Relaxed surfaces of Sc5Hf3N8 (R-3m)

Miller indices refer to the conventional cell with roughly a = 6.4 Å, c = 15.7 Å. A slab's termination, or an adsorbate's site, needn't be the most stable one. Unless it was free, the lattice is the bulk crystal's, which may come from another functional.

A (01-12) slab (6 Hf, 16 N and 10 Sc atoms), relaxed in RPBE with the first 16 atoms held:
32
Lattice="6.4378 0 0 0 6.4392 0 0 0 21.8624" pbc="T T F"
Sc 0 0.012 6.343
N 1.636 1.585 6.27
N 4.802 1.585 6.27
Sc 3.219 3.21 6.343
N 1.631 4.853 6.293
N 4.806 4.853 6.293
Hf 3.219 0.021 6.39
Sc 0 3.208 6.367
Sc 1.609 1.611 8.546
Sc 4.828 1.611 8.546
N 3.219 3.248 8.546
Hf 1.609 4.83 8.546
Hf 4.828 4.83 8.546
N 0 6.413 8.546
N 3.219 6.42 8.532
N 0 3.24 8.56
Sc 3.219 3.24 10.797
Hf 0 3.253 10.795
N 1.602 4.827 10.841
N 4.836 4.827 10.841
Sc 0 6.428 10.797
Sc 3.219 6.415 10.795
N 1.601 1.622 10.884
N 4.837 1.622 10.884
Hf 1.616 1.61 12.981
Hf 4.822 1.61 12.981
Sc 1.613 4.838 13.015
Sc 4.825 4.838 13.015
N 0 0.05 13.113
N 3.219 0.051 13.126
N 0 3.185 13.111
N 3.219 3.181 13.112

A (01-12) slab (6 Hf, 16 N and 10 Sc atoms), relaxed in RPBE with the first 16 atoms held:
32
Lattice="6.4378 0 0 0 6.4392 0 0 0 21.8624" pbc="T T F"
N 3.219 0.046 6.242
N 0 0.045 6.256
N 0 3.182 6.252
N 3.219 3.175 6.256
Hf 1.615 1.606 6.39
Hf 4.823 1.606 6.39
Sc 1.611 4.834 6.364
Sc 4.826 4.834 6.364
Sc 0 0.001 8.54
Sc 3.219 0.001 8.54
N 1.596 1.625 8.521
N 4.842 1.625 8.521
Hf 0 3.221 8.54
Sc 3.219 3.221 8.54
N 1.596 4.817 8.56
N 4.842 4.817 8.56
Sc 1.597 1.619 10.793
Sc 4.841 1.619 10.793
N 0 3.226 10.844
N 3.219 3.239 10.842
Hf 1.597 4.814 10.794
Hf 4.841 4.814 10.794
N 0 6.414 10.842
N 3.219 6.427 10.873
Sc 0 0.008 13.023
Hf 3.219 0.017 12.979
Sc 0 3.203 13.014
Sc 3.219 3.207 13.023
N 1.635 1.582 13.096
N 4.803 1.582 13.096
N 1.631 4.849 13.067
N 4.806 4.849 13.067

A (01-12) slab with N added as an adsorbate (6 Hf, 17 N and 10 Sc atoms), relaxed in RPBE with the first 16 atoms held:
33
Lattice="6.4378 0 0 0 6.4392 0 0 0 21.8624" pbc="T T F"
Sc 0 0.012 6.343
N 1.636 1.585 6.27
N 4.802 1.585 6.27
Sc 3.219 3.21 6.343
N 1.631 4.853 6.293
N 4.806 4.853 6.293
Hf 3.219 0.021 6.39
Sc 0 3.208 6.367
Sc 1.609 1.611 8.546
Sc 4.828 1.611 8.546
N 3.219 3.248 8.546
Hf 1.609 4.83 8.546
Hf 4.828 4.83 8.546
N 0 6.413 8.546
N 3.219 6.42 8.532
N 0 3.24 8.56
Sc 0 0.02 10.828
Sc 3.219 0.004 10.808
Hf 0 3.231 10.809
Sc 3.219 3.212 10.806
N 1.605 4.817 10.838
N 4.833 4.817 10.838
N 1.609 1.63 10.882
N 4.828 1.63 10.882
N 0 6.409 12.924
N 0 3.259 13.04
Sc 1.637 4.817 13.021
Sc 4.801 4.817 13.021
N 3.219 0.051 13.106
Hf 1.595 1.605 13.094
Hf 4.842 1.605 13.094
N 3.219 3.175 13.142
N 0 0.577 14.259

A (01-12) slab with N added as an adsorbate (6 Hf, 17 N and 10 Sc atoms), relaxed in RPBE with the first 16 atoms held:
33
Lattice="6.4378 0 0 0 6.4392 0 0 0 21.8624" pbc="T T F"
N 3.219 0.046 6.242
N 0 0.045 6.256
N 0 3.182 6.252
N 3.219 3.175 6.256
Hf 1.615 1.606 6.39
Hf 4.823 1.606 6.39
Sc 1.611 4.834 6.364
Sc 4.826 4.834 6.364
Sc 0 0.001 8.54
Sc 3.219 0.001 8.54
N 1.596 1.625 8.521
N 4.842 1.625 8.521
Hf 0 3.221 8.54
Sc 3.219 3.221 8.54
N 1.596 4.817 8.56
N 4.842 4.817 8.56
Sc 1.603 1.608 10.816
Sc 4.821 1.602 10.812
N 0.009 3.245 10.847
N 3.211 3.252 10.839
Hf 1.609 4.828 10.819
Hf 4.829 4.822 10.818
N 0.009 6.402 10.838
N 3.205 6.407 10.877
N 4.839 1.618 12.839
Sc 0.027 3.226 13.045
N 4.807 4.82 13.046
Hf 3.216 0.016 13.09
Sc 6.404 0.029 13.126
N 1.611 1.58 13.074
Sc 3.237 3.17 13.128
N 1.636 4.85 13.092
N 4.609 1.373 14.219

A (01-12) slab with H added as an adsorbate (1 H, 6 Hf, 16 N and 10 Sc atoms), relaxed in RPBE with the first 16 atoms held:
33
Lattice="6.4378 0 0 0 6.4392 0 0 0 21.8624" pbc="T T F"
Sc 0 0.012 6.343
N 1.636 1.585 6.27
N 4.802 1.585 6.27
Sc 3.219 3.21 6.343
N 1.631 4.853 6.293
N 4.806 4.853 6.293
Hf 3.219 0.021 6.39
Sc 0 3.208 6.367
Sc 1.609 1.611 8.546
Sc 4.828 1.611 8.546
N 3.219 3.248 8.546
Hf 1.609 4.83 8.546
Hf 4.828 4.83 8.546
N 0 6.413 8.546
N 3.219 6.42 8.532
N 0 3.24 8.56
Sc 0.025 0.012 10.823
Sc 3.191 0.01 10.813
N 1.595 1.628 10.829
Hf 0.031 3.213 10.817
Sc 3.197 3.21 10.823
N 1.601 4.821 10.847
N 4.841 4.82 10.827
N 4.839 1.62 10.889
Hf 4.822 1.605 12.999
Sc 1.615 4.836 13.046
Sc 4.822 4.838 13.003
N 3.227 0.039 13.096
N 6.427 0.036 13.08
N 3.232 3.188 13.079
N 6.425 3.196 13.064
Hf 1.619 1.603 13.266
H 1.577 1.649 15.173

A (01-12) slab with H added as an adsorbate (1 H, 6 Hf, 16 N and 10 Sc atoms), relaxed in RPBE with the first 16 atoms held:
33
Lattice="6.4378 0 0 0 6.4392 0 0 0 21.8624" pbc="T T F"
N 3.219 0.046 6.242
N 0 0.045 6.256
N 0 3.182 6.252
N 3.219 3.175 6.256
Hf 1.615 1.606 6.39
Hf 4.823 1.606 6.39
Sc 1.611 4.834 6.364
Sc 4.826 4.834 6.364
Sc 0 0.001 8.54
Sc 3.219 0.001 8.54
N 1.596 1.625 8.521
N 4.842 1.625 8.521
Hf 0 3.221 8.54
Sc 3.219 3.221 8.54
N 1.596 4.817 8.56
N 4.842 4.817 8.56
Sc 1.626 1.597 10.821
Sc 4.812 1.597 10.821
N 0 3.236 10.831
N 3.219 3.246 10.85
Hf 1.625 4.848 10.826
Hf 4.813 4.848 10.826
N 0 6.418 10.85
N 3.219 6.417 10.829
Sc 0 3.201 13.008
N 1.615 4.837 13.032
N 4.823 4.837 13.031
Sc 6.437 0.009 13.058
N 1.629 1.593 13.073
N 4.809 1.593 13.072
Sc 3.219 3.217 13.059
Hf 3.218 0.035 13.262
H 3.222 6.362 15.166

A (01-12) slab with OH added as an adsorbate (1 H, 6 Hf, 16 N, 1 O and 10 Sc atoms), relaxed in RPBE with the first 16 atoms held:
34
Lattice="6.4378 0 0 0 6.4392 0 0 0 21.8624" pbc="T T F"
Sc 0 0.012 6.343
N 1.636 1.585 6.27
N 4.802 1.585 6.27
Sc 3.219 3.21 6.343
N 1.631 4.853 6.293
N 4.806 4.853 6.293
Hf 3.219 0.021 6.39
Sc 0 3.208 6.367
Sc 1.609 1.611 8.546
Sc 4.828 1.611 8.546
N 3.219 3.248 8.546
Hf 1.609 4.83 8.546
Hf 4.828 4.83 8.546
N 0 6.413 8.546
N 3.219 6.42 8.532
N 0 3.24 8.56
Sc 0.028 0.016 10.823
Sc 3.189 0.012 10.812
N 1.592 1.628 10.85
Hf 0.032 3.213 10.816
Sc 3.195 3.21 10.82
N 1.6 4.822 10.844
N 4.842 4.821 10.823
N 4.838 1.621 10.881
Hf 4.816 1.607 12.98
Sc 1.618 4.84 13.027
Sc 4.82 4.84 12.995
N 3.234 0.033 13.081
N 6.422 0.037 13.088
N 3.235 3.193 13.077
N 6.418 3.2 13.059
Hf 1.612 1.61 13.33
O 1.644 1.658 15.331
H 1.085 1.343 16.049

A (01-12) slab with OH added as an adsorbate (1 H, 6 Hf, 16 N, 1 O and 10 Sc atoms), relaxed in RPBE with the first 16 atoms held:
34
Lattice="6.4378 0 0 0 6.4392 0 0 0 21.8624" pbc="T T F"
N 3.219 0.046 6.242
N 0 0.045 6.256
N 0 3.182 6.252
N 3.219 3.175 6.256
Hf 1.615 1.606 6.39
Hf 4.823 1.606 6.39
Sc 1.611 4.834 6.364
Sc 4.826 4.834 6.364
Sc 0 0.001 8.54
Sc 3.219 0.001 8.54
N 1.596 1.625 8.521
N 4.842 1.625 8.521
Hf 0 3.221 8.54
Sc 3.219 3.221 8.54
N 1.596 4.817 8.56
N 4.842 4.817 8.56
Sc 1.629 1.592 10.822
Sc 4.811 1.594 10.821
N 0.001 3.236 10.829
N 3.219 3.243 10.847
Hf 1.626 4.847 10.825
Hf 4.812 4.847 10.823
N 0 6.416 10.848
N 3.218 6.416 10.844
Sc 6.436 0.009 13.037
Sc 0 3.196 13.004
Sc 3.222 3.206 13.035
N 1.611 4.83 13.027
N 4.821 4.835 13.031
N 1.627 1.591 13.078
N 4.819 1.6 13.06
Hf 3.218 0.018 13.327
O 3.263 6.35 15.326
H 2.846 0.404 16.041

A (01-12) slab with Hf2N6Sc6 beyond the crystal's formula (14 Hf, 38 N and 26 Sc atoms), relaxed in r2SCAN:
78
Lattice="9.0101 0 0 0.0013 9.0101 0 0 0 24.0494" pbc="T T F"
N 8.987 2.246 7.525
N 6.757 4.476 7.536
N 4.453 6.766 7.525
N 6.757 0.026 7.553
Sc 8.918 0.008 7.559
N 4.524 2.245 7.555
Hf 6.771 2.291 7.64
Sc 2.236 2.365 7.572
N 2.252 4.538 7.552
Sc 4.549 4.51 7.601
Sc 8.966 4.5 7.6
Hf 2.271 6.652 7.608
Sc 6.749 6.721 7.605
N 0.047 6.765 7.556
Sc 4.599 8.999 7.559
N 4.52 0.017 9.742
N 6.746 2.242 9.717
N 2.263 2.259 9.749
N 2.242 6.743 9.713
N 8.995 8.991 9.743
Sc 0.02 2.243 9.802
Hf 4.48 2.24 9.792
N 0.017 4.522 9.757
Hf 2.252 4.49 9.823
N 4.488 4.485 9.757
Sc 6.758 4.521 9.822
Sc 4.51 6.766 9.803
N 6.769 6.769 9.755
Hf 9.007 6.77 9.793
Hf 6.758 8.995 9.815
Sc 2.251 0.008 9.867
Sc 0.001 0.001 12.025
N 2.253 0.008 12.028
Sc 4.506 0.001 12.025
N 0.012 2.257 12.042
Hf 2.254 2.252 12.027
N 4.496 2.257 12.006
Sc 6.759 2.256 12.025
Sc 0.001 4.506 12.025
N 2.253 4.494 12.018
Sc 4.506 4.506 12.025
N 6.759 4.517 12.032
Sc 2.254 6.756 12.025
N 4.516 6.754 12.043
Hf 6.759 6.76 12.023
N 9.001 6.754 12.007
N 6.76 9.004 12.021
Hf 2.255 0.017 14.234
Sc 4.503 2.245 14.246
Sc 2.255 4.491 14.227
Hf 6.761 4.521 14.226
Sc 8.992 6.768 14.248
Sc 6.762 9.004 14.183
N 0.018 0.02 14.306
Hf 0.006 2.242 14.257
N 2.244 2.243 14.295
N 6.771 2.269 14.337
N 4.524 4.526 14.292
N 8.995 4.49 14.292
N 2.266 6.769 14.333
Hf 4.532 6.771 14.257
N 6.75 6.752 14.301
N 4.493 8.994 14.307
Sc 2.264 2.29 16.444
Hf 6.742 2.359 16.441
Sc 0.046 4.512 16.449
Sc 4.463 4.502 16.449
Hf 2.242 6.72 16.41
Sc 4.414 0.012 16.49
N 4.56 2.245 16.525
N 8.966 2.246 16.493
N 2.255 4.535 16.513
N 6.76 4.474 16.497
Sc 6.777 6.646 16.478
N 0.026 6.765 16.525
N 4.489 6.766 16.495
Sc 0.095 9.003 16.49
N 2.255 8.986 16.496

A (01-12) slab with Hf2N4Sc6 beyond the crystal's formula (14 Hf, 36 N and 26 Sc atoms), relaxed in r2SCAN:
76
Lattice="6.3707 0 0 0 12.7431 0 0 0 24.0494" pbc="T T F"
Sc 0 3.346 7.548
Sc 3.185 3.294 7.545
N 1.614 4.79 7.546
N 4.757 4.79 7.546
N 1.615 7.941 7.541
N 4.756 7.941 7.541
N 1.62 11.185 7.529
N 4.751 11.185 7.529
Sc 0 12.631 7.543
Sc 0 6.422 7.605
Hf 3.185 6.419 7.643
Sc 0 9.5 7.605
Sc 3.185 9.497 7.601
Hf 3.185 12.594 7.579
N 0 3.2 9.737
N 3.185 3.213 9.738
N 3.185 6.361 9.72
N 0 12.708 9.733
N 3.185 12.719 9.714
Sc 1.592 1.598 9.848
Sc 4.778 1.598 9.848
Hf 1.583 4.756 9.819
Hf 4.787 4.756 9.819
N 0 6.352 9.76
Sc 1.583 7.972 9.827
Sc 4.788 7.972 9.827
N 0 9.564 9.758
N 3.185 9.571 9.758
Hf 1.588 11.15 9.81
Hf 4.783 11.15 9.81
N 1.585 1.599 12.028
N 4.786 1.599 12.028
Hf 0 3.187 12.025
Sc 3.185 3.187 12.025
N 1.585 4.774 12.022
N 4.786 4.774 12.022
Sc 0 6.375 12.031
Sc 3.185 6.379 12.04
N 1.584 7.972 12.042
N 4.786 7.972 12.042
Hf 0 9.558 12.025
Sc 3.185 9.558 12.025
N 1.584 11.144 12.008
N 4.786 11.144 12.008
Sc 0 12.741 12.019
Sc 3.185 12.737 12.009
Hf 1.583 1.617 14.231
Hf 4.787 1.617 14.231
Sc 1.592 4.775 14.201
Sc 4.778 4.775 14.201
Hf 1.588 7.966 14.239
Hf 4.783 7.966 14.239
Sc 1.583 11.144 14.223
Sc 4.788 11.144 14.223
N 0 0.021 14.289
N 3.185 0.013 14.33
N 0 3.173 14.312
N 3.185 3.16 14.311
N 0 6.408 14.317
N 3.185 6.397 14.335
N 3.185 9.545 14.291
N 0 9.552 14.292
Sc 0 9.616 16.444
Sc 3.185 9.619 16.448
Sc 0 12.695 16.444
Hf 3.185 12.697 16.406
N 1.614 1.583 16.503
N 4.757 1.583 16.503
Sc 0 3.027 16.501
Sc 3.185 3.079 16.504
Sc 0 6.486 16.506
Hf 3.185 6.522 16.47
N 1.62 7.931 16.52
N 4.751 7.931 16.52
N 1.615 11.175 16.509
N 4.756 11.175 16.509
